Relaxed structures from a DFT study of atomic Cl adsorbed on bare Ru(0001)

They can include metastable forms and reference structures, such as a clean host or a free molecule. Learned potentials proposed many of the starting structures, and made any amorphous part.

A slab (ClRu64), relaxed in r2SCAN+rVV10 with the first 32 atoms held:
65
Lattice="10.788 0 0 -5.394 9.3427 0 0 0 23" pbc="T T F"
Ru 0 1.557 5
Ru 2.697 1.557 5
Ru 5.394 1.557 5
Ru 8.091 1.557 5
Ru -1.349 3.893 5
Ru 1.349 3.893 5
Ru 4.045 3.893 5
Ru 6.743 3.893 5
Ru -2.697 6.229 5
Ru 0 6.229 5
Ru 2.697 6.229 5
Ru 5.394 6.229 5
Ru -4.045 8.564 5
Ru -1.349 8.564 5
Ru 1.349 8.564 5
Ru 4.045 8.564 5
Ru 1.349 0.779 7.126
Ru 4.045 0.779 7.126
Ru 6.743 0.779 7.126
Ru 9.44 0.779 7.126
Ru 0 3.114 7.126
Ru 2.697 3.114 7.126
Ru 5.394 3.114 7.126
Ru 8.091 3.114 7.126
Ru -1.349 5.45 7.126
Ru 1.349 5.45 7.126
Ru 4.045 5.45 7.126
Ru 6.743 5.45 7.126
Ru -2.697 7.786 7.126
Ru 0 7.786 7.126
Ru 2.697 7.786 7.126
Ru 5.394 7.786 7.126
Ru 0.009 1.552 9.245
Ru 2.709 1.553 9.247
Ru 8.098 1.554 9.246
Ru -1.342 3.889 9.246
Ru 1.361 3.888 9.248
Ru 4.049 3.885 9.245
Ru 6.756 3.885 9.242
Ru 2.699 6.228 9.248
Ru 5.402 6.229 9.244
Ru -4.036 8.556 9.247
Ru 4.057 8.556 9.248
Ru 5.402 1.544 9.251
Ru -2.682 6.229 9.251
Ru 0.009 6.218 9.252
Ru -1.343 8.561 9.251
Ru 1.362 8.561 9.252
Ru 1.35 0.778 11.296
Ru 4.045 0.762 11.295
Ru 6.754 0.763 11.294
Ru 9.444 0.777 11.296
Ru 0.004 3.112 11.296
Ru 2.669 3.09 11.295
Ru 5.4 3.113 11.307
Ru 8.128 3.093 11.292
Ru -1.329 5.448 11.294
Ru 1.339 5.447 11.294
Ru 4.051 5.447 11.31
Ru 6.747 5.445 11.307
Ru -2.683 7.795 11.295
Ru 0.007 7.782 11.297
Ru 2.695 7.795 11.294
Ru 5.401 7.822 11.295
Cl 5.391 4.673 13.229

A slab (ClRu64), relaxed in rev-vdW-DF2 with the first 32 atoms held:
65
Lattice="10.8452 0 0 -5.4226 9.3922 0 0 0 23.1219" pbc="T T F"
Ru 0 1.565 5.027
Ru 2.711 1.565 5.027
Ru 5.423 1.565 5.027
Ru 8.134 1.565 5.027
Ru -1.356 3.914 5.027
Ru 1.356 3.914 5.027
Ru 4.066 3.914 5.027
Ru 6.779 3.914 5.027
Ru -2.711 6.262 5.027
Ru 0 6.262 5.027
Ru 2.711 6.262 5.027
Ru 5.423 6.262 5.027
Ru -4.066 8.609 5.027
Ru -1.356 8.609 5.027
Ru 1.356 8.609 5.027
Ru 4.066 8.609 5.027
Ru 1.356 0.783 7.164
Ru 4.066 0.783 7.164
Ru 6.779 0.783 7.164
Ru 9.49 0.783 7.164
Ru 0 3.131 7.164
Ru 2.711 3.131 7.164
Ru 5.423 3.131 7.164
Ru 8.134 3.131 7.164
Ru -1.356 5.479 7.164
Ru 1.356 5.479 7.164
Ru 4.066 5.479 7.164
Ru 6.779 5.479 7.164
Ru -2.711 7.827 7.164
Ru 0 7.827 7.164
Ru 2.711 7.827 7.164
Ru 5.423 7.827 7.164
Ru 0.008 1.561 9.293
Ru 2.722 1.563 9.294
Ru 5.429 1.554 9.299
Ru 8.139 1.564 9.294
Ru -1.352 3.91 9.293
Ru 1.367 3.909 9.294
Ru 4.068 3.907 9.293
Ru 6.791 3.906 9.29
Ru -2.698 6.262 9.299
Ru 0.008 6.253 9.299
Ru 2.711 6.262 9.296
Ru 5.429 6.264 9.292
Ru -4.06 8.602 9.294
Ru -1.352 8.608 9.298
Ru 1.367 8.608 9.299
Ru 4.076 8.602 9.294
Ru 1.357 0.782 11.356
Ru 4.064 0.768 11.356
Ru 6.788 0.769 11.355
Ru 9.492 0.782 11.356
Ru 0.002 3.129 11.356
Ru 2.681 3.107 11.356
Ru 5.427 3.127 11.368
Ru 8.17 3.11 11.353
Ru -1.339 5.477 11.355
Ru 1.346 5.476 11.355
Ru 4.068 5.478 11.371
Ru 6.784 5.477 11.368
Ru -2.7 7.836 11.356
Ru 0.005 7.824 11.358
Ru 2.709 7.836 11.355
Ru 5.428 7.865 11.356
Cl 5.42 4.697 13.286

A slab (ClRu64), relaxed in vdW-DF2 with the first 32 atoms held:
65
Lattice="11.1785 0 0 -5.5893 9.6809 0 0 0 23.8326" pbc="T T F"
Ru 0 1.613 5.181
Ru 2.795 1.613 5.181
Ru 5.589 1.613 5.181
Ru 8.384 1.613 5.181
Ru -1.398 4.034 5.181
Ru 1.398 4.034 5.181
Ru 4.191 4.034 5.181
Ru 6.987 4.034 5.181
Ru -2.795 6.455 5.181
Ru 0 6.455 5.181
Ru 2.795 6.455 5.181
Ru 5.589 6.455 5.181
Ru -4.191 8.874 5.181
Ru -1.398 8.874 5.181
Ru 1.398 8.874 5.181
Ru 4.191 8.874 5.181
Ru 1.398 0.807 7.384
Ru 4.191 0.807 7.384
Ru 6.987 0.807 7.384
Ru 9.782 0.807 7.384
Ru 0 3.227 7.384
Ru 2.795 3.227 7.384
Ru 5.589 3.227 7.384
Ru 8.384 3.227 7.384
Ru -1.398 5.647 7.384
Ru 1.398 5.647 7.384
Ru 4.191 5.647 7.384
Ru 6.987 5.647 7.384
Ru -2.795 8.068 7.384
Ru 0 8.068 7.384
Ru 2.795 8.068 7.384
Ru 5.589 8.068 7.384
Ru 0.007 1.61 9.578
Ru 2.804 1.611 9.579
Ru 5.594 1.603 9.589
Ru 8.388 1.612 9.579
Ru -1.394 4.031 9.578
Ru 1.408 4.03 9.579
Ru 4.192 4.027 9.579
Ru 6.998 4.027 9.577
Ru 0.007 6.445 9.585
Ru -2.783 6.455 9.589
Ru 2.794 6.454 9.586
Ru 5.595 6.457 9.579
Ru -4.185 8.867 9.579
Ru -1.395 8.873 9.584
Ru 1.409 8.873 9.585
Ru 4.2 8.867 9.579
Ru 1.397 0.807 11.703
Ru 4.188 0.792 11.703
Ru 6.997 0.793 11.702
Ru 9.783 0.806 11.702
Ru 0.002 3.226 11.702
Ru 2.759 3.201 11.701
Ru 5.594 3.216 11.714
Ru 8.424 3.204 11.698
Ru -1.38 5.645 11.702
Ru 1.386 5.644 11.702
Ru 6.998 5.649 11.714
Ru 4.186 5.651 11.717
Ru -2.783 8.079 11.703
Ru 0.004 8.065 11.704
Ru 2.792 8.078 11.702
Ru 5.594 8.111 11.7
Cl 5.586 4.842 13.745

A slab (ClRu64), relaxed in RPBE with the first 32 atoms held:
65
Lattice="10.939 0 0 -5.4695 9.4735 0 0 0 23.322" pbc="T T F"
Ru 0 1.579 5.07
Ru 2.735 1.579 5.07
Ru 5.47 1.579 5.07
Ru 8.204 1.579 5.07
Ru -1.368 3.947 5.07
Ru 1.368 3.947 5.07
Ru 4.102 3.947 5.07
Ru 6.837 3.947 5.07
Ru -2.735 6.316 5.07
Ru 0 6.316 5.07
Ru 2.735 6.316 5.07
Ru 5.469 6.316 5.07
Ru -4.102 8.684 5.07
Ru -1.368 8.684 5.07
Ru 1.368 8.684 5.07
Ru 4.102 8.684 5.07
Ru 1.368 0.79 7.226
Ru 4.102 0.79 7.226
Ru 6.837 0.79 7.226
Ru 9.572 0.79 7.226
Ru 0 3.158 7.226
Ru 2.735 3.158 7.226
Ru 5.469 3.158 7.226
Ru 8.204 3.158 7.226
Ru -1.368 5.526 7.226
Ru 1.368 5.526 7.226
Ru 4.102 5.526 7.226
Ru 6.837 5.526 7.226
Ru -2.735 7.895 7.226
Ru 0 7.895 7.226
Ru 2.735 7.895 7.226
Ru 5.47 7.895 7.226
Ru 0.008 1.575 9.374
Ru 2.745 1.576 9.376
Ru 5.476 1.568 9.382
Ru 8.21 1.577 9.375
Ru -1.363 3.944 9.375
Ru 1.378 3.943 9.376
Ru 4.104 3.941 9.375
Ru 6.849 3.94 9.372
Ru -2.722 6.316 9.382
Ru 0.008 6.306 9.381
Ru 2.736 6.315 9.379
Ru 5.476 6.317 9.374
Ru -4.094 8.677 9.375
Ru -1.364 8.682 9.38
Ru 1.379 8.682 9.381
Ru 4.112 8.677 9.376
Ru 6.848 0.774 11.449
Ru 2.704 3.133 11.449
Ru 8.241 3.136 11.447
Ru -1.348 5.524 11.449
Ru 1.356 5.524 11.45
Ru 2.731 7.906 11.45
Ru 5.475 7.934 11.449
Ru 1.368 0.789 11.45
Ru 4.099 0.773 11.45
Ru 9.574 0.789 11.45
Ru 0.002 3.156 11.45
Ru 5.474 3.157 11.464
Ru 4.107 5.524 11.466
Ru 6.84 5.522 11.464
Ru -2.722 7.906 11.45
Ru 0.005 7.892 11.452
Cl 5.465 4.739 13.424
